Relaxed structures from a DFT study of a free-standing (101) film of 8 cation layers cut from polar orthorhombic (Pca21) ZrO2; polar axis c, with 4 H2O taken up on each face per 37 Å² cell

They can include metastable forms, forms that only their symmetry keeps from distorting, and reference structures, such as a clean host or a free molecule. Many lattices were held, and may come from another functional. Learned potentials proposed many of the starting structures, and made any amorphous part.

A film (16 H, 40 O and 16 Zr atoms), relaxed in r2SCAN+rVV10:
72
Lattice="5.0622 0 0 0 7.3253 0 0 0 35.3" pbc="T T F"
H 0.916 2.327 6.985
O 1.153 2.119 7.89
H 1.252 3.001 8.4
H 2.139 0.913 8.657
H 1.802 4.958 8.959
H 0.161 1.071 9.059
O 2.436 0.223 9.288
O 1.396 4.178 9.348
H 3.423 0.398 9.484
O 4.874 0.676 9.878
H 4.327 2.509 10.346
H 3.37 5.735 10.474
O 4.431 3.151 11.066
O 2.689 5.787 11.155
Zr 1.3 0.212 11.304
Zr 1.222 4.038 11.418
O 2.102 2.109 11.451
O 0.216 5.822 11.778
O 0.106 0.913 12.863
Zr 3.626 2.198 12.931
O 2.573 0.127 13.121
O 2.451 4.107 13.074
Zr 3.772 5.706 13.226
O 4.966 3.815 13.47
O 2.667 2.157 14.755
O 4.859 6.348 14.799
Zr 1.339 0.34 14.854
Zr 1.335 3.794 15.046
O 2.435 5.628 15.046
O 0.233 1.976 15.497
O 2.386 0.303 16.619
O 0.218 4.469 16.625
Zr 3.72 5.763 16.728
O 2.628 3.692 16.838
Zr 3.74 1.903 16.888
O 4.813 0.08 17.367
O 2.619 5.697 18.444
O 4.795 2.604 18.492
Zr 1.331 3.861 18.549
O 2.389 1.818 18.687
Zr 1.312 0 18.753
O 0.202 5.494 19.212
O 2.388 3.81 20.316
O 0.24 0.705 20.355
Zr 3.701 1.965 20.378
O 2.644 7.226 20.498
Zr 3.738 5.425 20.628
O 4.801 3.589 21.112
O 2.597 1.857 22.093
Zr 1.33 0.051 22.23
O 4.717 6.169 22.24
O 2.278 5.385 22.327
Zr 1.353 3.494 22.461
O 0.233 1.713 23.029
O 2.436 0.015 23.964
O 2.85 3.474 24.008
O 0.34 4.424 24.1
Zr 3.541 5.485 24.106
Zr 3.699 1.627 24.317
H 0.326 3.776 24.864
O 4.698 7.093 24.959
H 0.553 7.03 25.246
O 5.059 2.459 25.754
H 1.498 1.994 26.088
O 2.962 5.221 26.053
O 2.474 1.784 26.216
H 2.499 4.392 26.218
H 4.589 2.735 26.548
H 2.556 1.023 26.873
H 2.851 6.326 27.19
O 2.744 7.094 27.83
H 3.572 7.135 28.315

A film (16 H, 40 O and 16 Zr atoms), relaxed in r2SCAN+rVV10:
72
Lattice="5.0622 0 0 0 7.3253 0 0 0 31.9" pbc="T T F"
H 0.26 0.345 6.996
H 2.216 4.009 6.995
H 3.254 0.62 7.525
O 2.334 0.976 7.478
H 2.437 1.972 7.518
H 4.282 4.283 7.526
O 0.141 4.638 7.48
H 0.038 5.634 7.519
O 2.623 3.603 7.77
O 4.916 7.264 7.771
H 4.235 2.511 8.479
H 3.304 6.175 8.48
O 4.933 2.419 9.141
O 2.608 6.083 9.144
Zr 1.148 0.372 9.472
Zr 1.327 4.033 9.471
O 2.219 2.099 9.908
O 0.258 5.761 9.91
O 4.947 0.603 11.086
O 2.589 4.266 11.087
Zr 3.706 2.223 11.292
Zr 3.828 5.886 11.289
O 2.422 0.077 11.429
O 0.052 3.737 11.427
O 2.481 2.32 12.926
O 5.05 5.982 12.925
Zr 1.236 0.314 13.108
Zr 1.232 3.976 13.109
O 5.022 1.936 13.316
O 2.507 5.6 13.318
O 2.491 0.456 14.742
O 5.033 4.116 14.736
Zr 3.767 2.081 14.939
Zr 3.762 5.744 14.938
O 5.02 0.054 15.124
O 2.502 3.713 15.125
O 5.034 2.238 16.565
O 2.488 5.892 16.56
Zr 1.23 0.208 16.749
Zr 1.236 3.868 16.752
O 5.021 5.495 16.948
O 2.498 1.837 16.955
O 5.027 0.352 18.362
O 2.471 4.023 18.392
Zr 3.756 1.973 18.586
Zr 3.761 5.634 18.571
O 4.992 3.638 18.768
O 2.499 7.274 18.758
O 2.519 2.169 20.227
O 4.893 5.913 20.273
Zr 1.282 0.075 20.396
Zr 1.156 3.712 20.41
O 0.004 1.677 20.595
O 2.35 5.356 20.642
O 4.669 3.857 21.738
O 2.742 0.198 21.817
Zr 3.829 1.907 22.226
Zr 3.669 5.589 22.207
O 2.321 3.448 22.536
O 0.053 7.209 22.558
H 1.595 3.245 23.154
H 0.767 7.104 23.2
O 0.014 2.39 23.893
O 2.388 5.987 23.938
H 0.732 5.324 24.136
H 2.627 0.198 24.223
H 4.982 3.976 24.18
O 4.872 4.974 24.192
O 2.69 1.211 24.261
H 0.679 1.816 24.291
H 2.788 5.519 24.681
H 3.367 1.453 24.905

A film (16 H, 40 O and 16 Zr atoms), relaxed in r2SCAN+rVV10:
72
Lattice="5.0622 0 0 0 7.3253 0 0 0 33.7" pbc="T T F"
O 4.091 5.357 7.019
H 0.369 0.95 7.12
H 4.509 6.23 7.146
H 2.239 4.115 7.231
H 4.803 4.722 7.202
H 2.254 1.923 7.695
O 1.584 3.605 7.726
H 3.461 0.833 7.809
O 2.448 0.955 7.793
O 4.961 0.647 7.905
H 3.205 5.693 8.472
H 4.416 2.429 8.664
O 2.61 5.844 9.25
O 4.401 3.116 9.349
Zr 1.236 0.247 9.568
Zr 1.28 4.047 9.729
O 0.161 5.76 9.734
O 1.9 2.091 10.223
O 4.516 0.63 10.65
Zr 3.836 5.922 11.216
Zr 3.754 2.358 11.335
O 2.526 4.273 11.441
O 2.048 7.064 11.512
O 5.041 4.001 11.595
O 2.522 2.095 13.002
O 4.577 6.45 13.017
O 5.051 1.9 13.176
Zr 1.268 3.795 13.248
Zr 1.293 0.24 13.352
O 2.025 5.596 13.849
O 4.556 4.09 14.397
Zr 3.816 2.112 14.888
Zr 3.815 5.884 14.991
O 2.543 0.43 15.06
O 2.026 3.239 15.201
O 0 0.253 15.259
O 2.545 5.607 16.639
O 4.598 2.62 16.702
O 0.008 5.45 16.869
Zr 1.312 7.315 16.902
Zr 1.294 3.751 17.023
O 2.109 1.788 17.445
O 4.715 0.309 18.214
Zr 3.812 5.628 18.573
Zr 3.821 2.068 18.668
O 2.581 3.922 18.689
O 2.137 6.845 18.797
O 0.043 3.725 18.966
O 2.499 1.77 20.272
O 4.622 6.058 20.374
Zr 1.399 3.495 20.586
Zr 1.25 7.284 20.609
O 5.059 1.752 20.757
O 2.137 5.369 20.804
O 2.583 0.048 22.178
Zr 3.598 5.441 22.224
O 2.821 3.421 22.254
O 0.258 4.199 22.251
Zr 3.757 1.65 22.391
O 0.024 7.09 22.626
H 0.372 3.588 23.025
H 0.653 7.051 23.353
O 0.094 2.192 23.892
H 1.585 1.701 24.224
O 3.165 5.543 24.242
O 2.55 1.474 24.41
H 3.064 6.428 24.61
H 4.805 2.626 24.691
H 2.836 2.156 25.054
H 3.421 4.388 25.244
O 3.625 3.549 25.783
H 3.813 3.826 26.681

A film (16 H, 40 O and 16 Zr atoms), relaxed in r2SCAN+rVV10:
72
Lattice="5.0622 0 0 0 7.3253 0 0 0 32.2" pbc="T T F"
O 4.081 5.362 6.989
H 0.36 0.953 7.089
H 4.499 6.235 7.116
H 2.229 4.119 7.199
H 4.793 4.726 7.171
H 2.244 1.927 7.662
O 1.575 3.609 7.694
H 3.451 0.837 7.776
O 2.438 0.959 7.759
O 4.952 0.65 7.873
H 3.195 5.697 8.441
H 4.408 2.432 8.632
O 2.601 5.848 9.218
O 4.392 3.119 9.317
Zr 1.227 0.25 9.536
Zr 1.271 4.05 9.697
O 0.152 5.763 9.704
O 1.891 2.093 10.191
O 4.507 0.633 10.618
Zr 3.827 5.925 11.186
Zr 3.744 2.361 11.303
O 2.517 4.276 11.408
O 2.04 7.068 11.481
O 5.032 4.004 11.562
O 2.512 2.099 12.971
O 4.569 6.456 12.985
O 5.04 1.901 13.146
Zr 1.257 3.798 13.217
Zr 1.287 0.245 13.321
O 2.016 5.598 13.816
O 4.541 4.092 14.359
Zr 3.805 2.114 14.859
O 2.538 0.428 15.025
Zr 3.809 5.889 14.953
O 5.059 0.257 15.236
O 2.012 3.244 15.17
O 2.548 5.607 16.608
O 4.577 2.635 16.673
O 0.012 5.448 16.825
Zr 1.305 7.306 16.879
Zr 1.286 3.747 16.994
O 2.101 1.784 17.389
O 4.692 0.309 18.18
Zr 3.816 5.625 18.522
Zr 3.784 2.065 18.637
O 2.548 3.952 18.689
O 2.093 6.78 18.794
O 0.01 3.715 18.935
O 2.371 1.778 20.107
O 4.551 6.038 20.352
Zr 1.336 3.454 20.553
Zr 1.23 7.308 20.599
O 4.974 1.725 20.76
O 1.985 5.359 20.941
O 2.689 0.154 22.051
O 0.035 3.965 22.231
Zr 3.54 5.487 22.191
O 2.659 3.355 22.293
Zr 3.87 1.773 22.534
O 0.079 7.027 22.631
H 0.615 4.091 23.006
H 0.703 6.928 23.357
O 0.013 2.077 24.17
O 3.136 5.711 24.22
H 0.848 1.618 24.348
O 2.69 0.973 24.51
H 2.846 7.296 24.468
H 2.368 5.234 24.592
H 0.406 3.633 24.829
O 0.646 4.588 24.918
H 4.848 5.047 24.942
H 3.271 1.295 25.211
